Relaxed surfaces of PO4Ti12N12 (I-43m)

Miller indices refer to the conventional cell with roughly a = 8.3 Å. A slab's termination, or an adsorbate's site, needn't be the most stable one. Unless it was free, the lattice is the bulk crystal's, which may come from another functional.

A (100) slab (36 N, 12 O, 3 P and 36 Ti atoms), relaxed in r2SCAN:
87
Lattice="8.3541 0 0 0 8.3541 0 0 0 25.1741" pbc="T T F"
N 7.254 1.1 7.287
N 1.1 7.254 7.287
N 3.141 0.918 7.372
Ti 1.082 1.082 7.398
N 0.918 3.141 7.372
N 7.436 5.213 7.372
Ti 7.273 7.273 7.398
N 5.213 7.436 7.372
Ti 5.173 1.02 7.528
Ti 7.334 3.181 7.528
O 5.087 3.268 7.523
O 3.268 5.087 7.523
Ti 1.02 5.173 7.528
Ti 3.181 7.334 7.528
P 4.177 4.177 8.372
N 1.072 1.072 9.332
O 3.276 3.276 9.303
O 5.078 5.078 9.303
N 7.282 7.282 9.332
Ti 7.33 1.024 9.395
Ti 1.024 7.33 9.395
Ti 3.139 1.043 9.481
N 5.235 0.981 9.471
Ti 1.043 3.139 9.481
N 7.373 3.119 9.471
N 0.981 5.235 9.471
Ti 7.311 5.215 9.481
Ti 5.215 7.311 9.481
N 3.119 7.373 9.471
Ti 5.202 1.031 11.545
N 3.203 1.058 11.537
N 1.058 3.203 11.537
Ti 7.323 3.152 11.545
Ti 1.031 5.202 11.545
N 7.296 5.151 11.537
Ti 3.152 7.323 11.545
N 5.151 7.296 11.537
Ti 3.143 3.143 11.572
N 5.235 3.119 11.618
N 3.119 5.235 11.618
Ti 5.211 5.211 11.572
O 7.463 0.891 11.678
O 0.891 7.463 11.678
P 0 0 12.587
O 0.891 0.891 13.496
O 7.463 7.463 13.496
Ti 3.152 1.031 13.629
N 5.151 1.058 13.637
N 3.119 3.119 13.556
Ti 5.211 3.143 13.602
Ti 1.031 3.152 13.629
N 7.296 3.203 13.637
N 1.058 5.151 13.637
Ti 3.143 5.211 13.602
N 5.235 5.235 13.556
Ti 7.323 5.202 13.629
N 3.203 7.296 13.637
Ti 5.202 7.323 13.629
N 3.119 0.981 15.703
Ti 5.215 1.043 15.694
N 0.981 3.119 15.703
Ti 7.311 3.139 15.694
Ti 1.043 5.215 15.694
N 7.373 5.235 15.703
Ti 3.139 7.311 15.694
N 5.235 7.373 15.703
Ti 1.024 1.024 15.779
N 7.282 1.072 15.842
N 1.072 7.282 15.842
Ti 7.33 7.33 15.779
O 5.078 3.276 15.871
O 3.276 5.078 15.871
P 4.177 4.177 16.802
Ti 3.181 1.02 17.646
Ti 1.02 3.181 17.646
Ti 7.334 5.173 17.646
Ti 5.173 7.334 17.646
O 3.268 3.268 17.651
O 5.087 5.087 17.651
N 5.213 0.918 17.802
Ti 7.273 1.082 17.776
N 7.436 3.141 17.802
N 0.918 5.213 17.802
Ti 1.082 7.273 17.776
N 3.141 7.436 17.802
N 1.1 1.1 17.887
N 7.254 7.254 17.887

A (310) slab (48 N, 16 O, 4 P and 48 Ti atoms), relaxed in r2SCAN with the first 51 atoms held:
116
Lattice="8.3541 0 0 -4.1771 13.2091 0 0 0 26.5998" pbc="T T F"
N 7.294 0.735 11.341
N 3.117 7.191 11.324
Ti 5.21 7.239 11.312
N -1.06 7.303 11.268
Ti 1.033 7.264 11.3
P 4.177 10.567 11.333
N 3.117 0.622 11.397
Ti 1.033 0.686 11.354
Ti 5.21 0.662 11.366
O 5.074 9.433 11.9
N 1.06 2.577 11.955
Ti 3.145 2.621 12.019
Ti 7.322 2.609 11.994
N 0.971 9.226 12.003
Ti -1.013 9.261 11.986
N 5.237 2.634 12.067
O 3.28 11.134 12.467
N 3.206 4.613 12.634
Ti 1.013 11.22 12.639
Ti 5.19 4.631 12.668
N -0.971 11.238 12.673
O -0.897 4.716 12.84
N 5.237 0.008 13.24
Ti 3.145 0.021 13.288
Ti 7.322 0.033 13.313
Ti 3.164 6.59 13.321
N 5.148 6.624 13.304
N 1.06 0.064 13.352
O 0.897 6.418 13.407
N 3.117 2.019 13.91
Ti 5.21 1.98 13.941
N 7.294 1.907 13.966
Ti 1.033 1.956 13.954
P 0 5.284 13.974
N 3.117 8.548 14.039
Ti 1.033 8.611 13.995
Ti 5.21 8.587 14.007
N -1.06 8.66 13.983
O 0.897 4.149 14.542
N 5.148 3.943 14.645
Ti 3.164 3.978 14.627
Ti -1.033 10.534 14.636
N 1.06 10.503 14.597
Ti 3.145 10.546 14.66
N -3.117 10.559 14.709
O -0.897 5.851 15.109
Ti 5.19 5.937 15.28
N 3.206 5.954 15.315
N 3.206 12.539 15.275
Ti -3.164 12.556 15.31
O -0.897 12.642 15.482
N 7.649 2.074 7.481
O 3.278 2.136 7.642
Ti 1.17 2.174 7.701
N 0.982 4.013 8.105
O 5.128 3.832 8.169
Ti -0.991 3.916 8.161
N -1.077 5.959 8.611
P 4.222 2.677 8.705
Ti 1.102 5.966 8.742
N 3.146 6.085 8.735
Ti 5.176 5.917 8.841
O 5.146 1.582 9.304
N 5.224 7.81 9.325
N 1.11 8.016 9.31
N 0.962 1.393 9.407
Ti 7.344 1.506 9.351
Ti -1.07 7.944 9.415
Ti 3.193 7.873 9.507
O 3.307 3.264 9.889
N -0.977 3.343 10.047
N -0.917 9.91 10.016
Ti 1.071 3.375 10.122
Ti 1.026 9.91 10.178
O 3.267 9.981 10.223
Ti -1.02 5.325 10.638
N 1.078 5.339 10.585
Ti 3.152 5.278 10.695
N 5.241 5.338 10.702
N 0.9 11.874 10.681
O -3.263 11.694 10.805
Ti -1.036 11.793 10.806
Ti -1.014 8.023 15.84
N 0.99 1.295 15.934
Ti 7.305 1.297 15.917
N 5.241 7.947 15.945
Ti 3.092 7.987 15.915
O 5.086 1.131 16.046
N 1.02 8.072 16.001
Ti 0.991 9.945 16.468
Ti 1.039 3.223 16.642
Ti 5.223 3.299 16.57
N 3.127 3.359 16.602
N -1.046 9.806 16.588
Ti -3.108 9.959 16.574
P 0.01 13.188 16.637
N 7.301 3.207 16.691
N 3.076 9.934 16.703
Ti 3.155 11.965 17.137
O 0.914 12.059 17.165
Ti -0.968 5.066 17.323
Ti 3.086 5.214 17.265
N 5.267 5.254 17.286
N -3.252 11.872 17.266
N 1.041 5.186 17.456
O 3.284 0.571 17.742
Ti 1.045 0.635 17.771
N 7.423 0.597 17.923
Ti 3.199 2.645 18.429
Ti 7.301 2.496 18.532
N 5.234 2.694 18.619
N 1.119 2.455 18.67
Ti 1.068 4.36 19.15
Ti 5.239 4.513 19.074
N -1.022 4.515 19.237
N 3.166 4.508 19.222

A (110) slab (24 N, 8 O, 2 P and 24 Ti atoms), relaxed in r2SCAN with the first 22 atoms held:
58
Lattice="7.2349 0 0 -2.4116 6.8211 0 0 0 26.5066" pbc="T T F"
N 6.608 1.742 11.74
N -0.561 6.811 11.74
Ti 5.408 0.027 11.789
Ti 3.046 1.697 11.816
Ti 0.585 3.438 11.816
Ti -1.777 5.108 11.789
N 4.263 3.4 11.866
N 1.785 5.152 11.866
N 4.16 0.876 13.239
Ti 5.408 2.556 13.249
N -0.561 4.214 13.239
Ti 0.607 5.951 13.249
N 1.851 2.618 13.257
Ti 2.997 4.238 13.296
O 4.305 6.089 13.488
P 0 0 14.756
O 1.553 0 14.756
O -0.518 1.465 14.756
Ti 3.019 1.74 14.756
N 4.196 3.338 14.756
Ti 0.634 3.426 14.756
N 1.748 5.069 14.756
N 4.397 6.219 7.492
Ti 0.656 0.928 7.727
O 1.879 2.657 7.683
N 6.598 1.613 8.909
P 2.422 3.425 8.879
O 3.978 3.454 8.917
O 1.931 4.902 8.917
Ti 5.325 5.208 8.923
N -0.678 6.758 8.909
Ti 3.135 6.757 8.923
O 1.898 2.684 10.2
N 4.249 0.79 10.308
Ti 5.409 2.53 10.295
N -0.672 4.269 10.308
Ti 0.582 5.943 10.295
Ti 0.612 0.865 10.45
N 4.251 6.012 10.361
O 4.316 6.104 16.04
N 1.831 2.589 16.246
Ti 5.381 2.563 16.212
Ti 0.623 5.928 16.212
N 4.15 0.875 16.265
N -0.558 4.204 16.265
Ti 3.016 4.265 16.276
Ti 5.341 0.103 17.653
Ti 2.992 1.655 17.662
Ti 0.563 3.372 17.662
N 4.221 3.416 17.718
Ti -1.683 5.07 17.653
N 1.814 5.118 17.718
N 6.523 1.75 17.811
N -0.525 6.733 17.811
Ti 5.369 2.584 19.018
Ti 0.646 5.923 19.018
N 4.229 0.844 19.152
N -0.614 4.269 19.152
